Relaxed structures from a DFT study of ScB2 (P6/mmm)

They can include metastable forms and reference structures, such as a clean host or a free molecule. Learned potentials proposed many of the starting structures, and made any amorphous part.

A crystal (2 B and 1 Sc atoms), relaxed in rev-vdW-DF2:
3
Lattice="3.1339 0 0 -1.5669 2.714 0 0 0 3.5107" pbc="T T T"
Sc 0 0 0
B 1.567 0.905 1.755
B 0 1.809 1.755
